Relaxed structures from a DFT study of cyclo[CH2CH2CH2CH2CH2CH2] adsorbed on Ir(111)

They can include metastable forms and reference structures, such as a clean host or a free molecule. Learned potentials proposed many of the starting structures, and made any amorphous part.

A slab (C6H12Ir96), relaxed in rev-vdW-DF2 with the first 64 atoms held:
114
Lattice="10.9144 0 0 -5.4572 9.4522 0 0 0 30" pbc="T T F"
Ir 1.364 0.788 6
Ir 4.093 0.788 6
Ir 6.822 0.788 6
Ir 9.55 0.788 6
Ir 0 3.151 6
Ir 2.729 3.151 6
Ir 5.457 3.151 6
Ir 8.186 3.151 6
Ir -1.364 5.514 6
Ir 1.364 5.514 6
Ir 4.093 5.514 6
Ir 6.822 5.514 6
Ir -2.729 7.877 6
Ir 0 7.877 6
Ir 2.729 7.877 6
Ir 5.457 7.877 6
Ir 0 0 8.228
Ir 2.729 0 8.228
Ir 5.457 0 8.228
Ir 8.186 0 8.228
Ir -1.364 2.363 8.228
Ir 1.364 2.363 8.228
Ir 4.093 2.363 8.228
Ir 6.822 2.363 8.228
Ir -2.729 4.726 8.228
Ir 0 4.726 8.228
Ir 2.729 4.726 8.228
Ir 5.457 4.726 8.228
Ir -4.093 7.089 8.228
Ir -1.364 7.089 8.228
Ir 1.364 7.089 8.228
Ir 4.093 7.089 8.228
Ir 0 1.575 10.456
Ir 2.729 1.575 10.456
Ir 5.457 1.575 10.456
Ir 8.186 1.575 10.456
Ir -1.364 3.938 10.456
Ir 1.364 3.938 10.456
Ir 4.093 3.938 10.456
Ir 6.822 3.938 10.456
Ir -2.729 6.301 10.456
Ir 0 6.301 10.456
Ir 2.729 6.301 10.456
Ir 5.457 6.301 10.456
Ir -4.093 8.665 10.456
Ir -1.364 8.665 10.456
Ir 1.364 8.665 10.456
Ir 4.093 8.665 10.456
Ir 1.364 0.788 12.684
Ir 4.093 0.788 12.684
Ir 6.822 0.788 12.684
Ir 9.55 0.788 12.684
Ir 0 3.151 12.684
Ir 2.729 3.151 12.684
Ir 5.457 3.151 12.684
Ir 8.186 3.151 12.684
Ir -1.364 5.514 12.684
Ir 1.364 5.514 12.684
Ir 4.093 5.514 12.684
Ir 6.822 5.514 12.684
Ir -2.729 7.877 12.684
Ir 0 7.877 12.684
Ir 2.729 7.877 12.684
Ir 5.457 7.877 12.684
Ir -1.362 2.359 14.905
Ir 1.368 2.361 14.899
Ir 4.098 2.36 14.905
Ir 6.825 2.36 14.907
Ir -2.724 4.724 14.9
Ir 0.005 4.723 14.897
Ir 2.732 4.724 14.899
Ir 5.461 4.724 14.9
Ir -4.089 7.087 14.903
Ir -1.36 7.087 14.9
Ir 1.369 7.089 14.905
Ir 4.097 7.087 14.901
Ir -5.454 9.45 14.901
Ir -2.726 9.45 14.9
Ir 0.004 9.45 14.907
Ir 2.731 9.451 14.907
Ir 0.019 1.568 17.082
Ir 2.735 1.567 17.082
Ir 5.461 1.573 17.097
Ir 8.207 1.573 17.096
Ir -1.35 3.937 17.082
Ir 1.376 3.931 17.083
Ir 4.103 3.937 17.082
Ir 6.834 3.943 17.082
Ir -2.716 6.294 17.085
Ir 0.008 6.289 17.082
Ir 2.745 6.289 17.082
Ir 5.47 6.294 17.085
Ir 1.376 8.647 17.096
Ir -4.081 8.657 17.085
Ir -1.362 8.651 17.082
Ir 4.116 8.651 17.082
H 5.509 1.544 19.241
H 8.152 1.544 19.25
H 1.377 8.709 19.251
C 5.564 1.513 20.374
C 8.09 1.515 20.382
H 6.825 3.277 20.377
C 1.372 8.779 20.383
H -0.787 8.989 20.381
H 3.53 8.992 20.399
H 4.652 2.038 20.7
H 8.998 2.042 20.714
H 1.371 7.729 20.717
C 5.553 0.049 20.8
C 8.101 0.052 20.811
C 6.825 2.257 20.798
H 8.191 0 21.913
H 6.821 2.371 21.9
H -0.004 9.449 21.902

A slab (C6H12Ir96), relaxed in rev-vdW-DF2 with the first 64 atoms held:
114
Lattice="10.9144 0 0 -5.4572 9.4522 0 0 0 30" pbc="T T F"
Ir 1.364 0.788 6
Ir 4.093 0.788 6
Ir 6.822 0.788 6
Ir 9.55 0.788 6
Ir 0 3.151 6
Ir 2.729 3.151 6
Ir 5.457 3.151 6
Ir 8.186 3.151 6
Ir -1.364 5.514 6
Ir 1.364 5.514 6
Ir 4.093 5.514 6
Ir 6.822 5.514 6
Ir -2.729 7.877 6
Ir 0 7.877 6
Ir 2.729 7.877 6
Ir 5.457 7.877 6
Ir 0 0 8.228
Ir 2.729 0 8.228
Ir 5.457 0 8.228
Ir 8.186 0 8.228
Ir -1.364 2.363 8.228
Ir 1.364 2.363 8.228
Ir 4.093 2.363 8.228
Ir 6.822 2.363 8.228
Ir -2.729 4.726 8.228
Ir 0 4.726 8.228
Ir 2.729 4.726 8.228
Ir 5.457 4.726 8.228
Ir -4.093 7.089 8.228
Ir -1.364 7.089 8.228
Ir 1.364 7.089 8.228
Ir 4.093 7.089 8.228
Ir 0 1.575 10.456
Ir 2.729 1.575 10.456
Ir 5.457 1.575 10.456
Ir 8.186 1.575 10.456
Ir -1.364 3.938 10.456
Ir 1.364 3.938 10.456
Ir 4.093 3.938 10.456
Ir 6.822 3.938 10.456
Ir -2.729 6.301 10.456
Ir 0 6.301 10.456
Ir 2.729 6.301 10.456
Ir 5.457 6.301 10.456
Ir -4.093 8.665 10.456
Ir -1.364 8.665 10.456
Ir 1.364 8.665 10.456
Ir 4.093 8.665 10.456
Ir 1.364 0.788 12.684
Ir 4.093 0.788 12.684
Ir 6.822 0.788 12.684
Ir 9.55 0.788 12.684
Ir 0 3.151 12.684
Ir 2.729 3.151 12.684
Ir 5.457 3.151 12.684
Ir 8.186 3.151 12.684
Ir -1.364 5.514 12.684
Ir 1.364 5.514 12.684
Ir 4.093 5.514 12.684
Ir 6.822 5.514 12.684
Ir -2.729 7.877 12.684
Ir 0 7.877 12.684
Ir 2.729 7.877 12.684
Ir 5.457 7.877 12.684
Ir -1.36 2.361 14.9
Ir 1.369 2.36 14.897
Ir 4.096 2.361 14.899
Ir 6.825 2.361 14.9
Ir -2.725 4.724 14.903
Ir 0.004 4.724 14.9
Ir 2.733 4.726 14.905
Ir 5.461 4.724 14.901
Ir -4.089 7.087 14.901
Ir -1.361 7.087 14.9
Ir 1.369 7.087 14.907
Ir 4.095 7.088 14.907
Ir -5.455 9.448 14.905
Ir 0.005 9.449 14.905
Ir 2.732 9.449 14.907
Ir -2.725 9.45 14.899
Ir 0.015 1.574 17.082
Ir 2.741 1.568 17.083
Ir 5.467 1.574 17.082
Ir 8.199 1.58 17.082
Ir -1.351 3.931 17.085
Ir 1.373 3.926 17.082
Ir 4.109 3.926 17.082
Ir 6.834 3.931 17.086
Ir -2.716 6.294 17.086
Ir 0.003 6.288 17.082
Ir 2.741 6.284 17.096
Ir 5.48 6.288 17.083
Ir -4.074 8.657 17.082
Ir -1.358 8.656 17.082
Ir 1.369 8.662 17.097
Ir 4.114 8.662 17.096
H 1.414 8.635 19.235
H 2.734 6.352 19.261
H 4.051 8.631 19.264
H 8.178 0.919 20.378
C 2.719 6.42 20.392
H 0.56 6.634 20.373
H 4.878 6.631 20.429
C 1.457 8.608 20.369
C 3.983 8.607 20.395
H 2.714 5.371 20.727
H 0.544 9.136 20.685
H 4.889 9.134 20.732
C 1.441 7.146 20.799
C 3.988 7.145 20.83
C 2.716 9.352 20.802
H 8.162 0.015 21.903
H 1.333 7.096 21.9
H 4.066 7.098 21.934
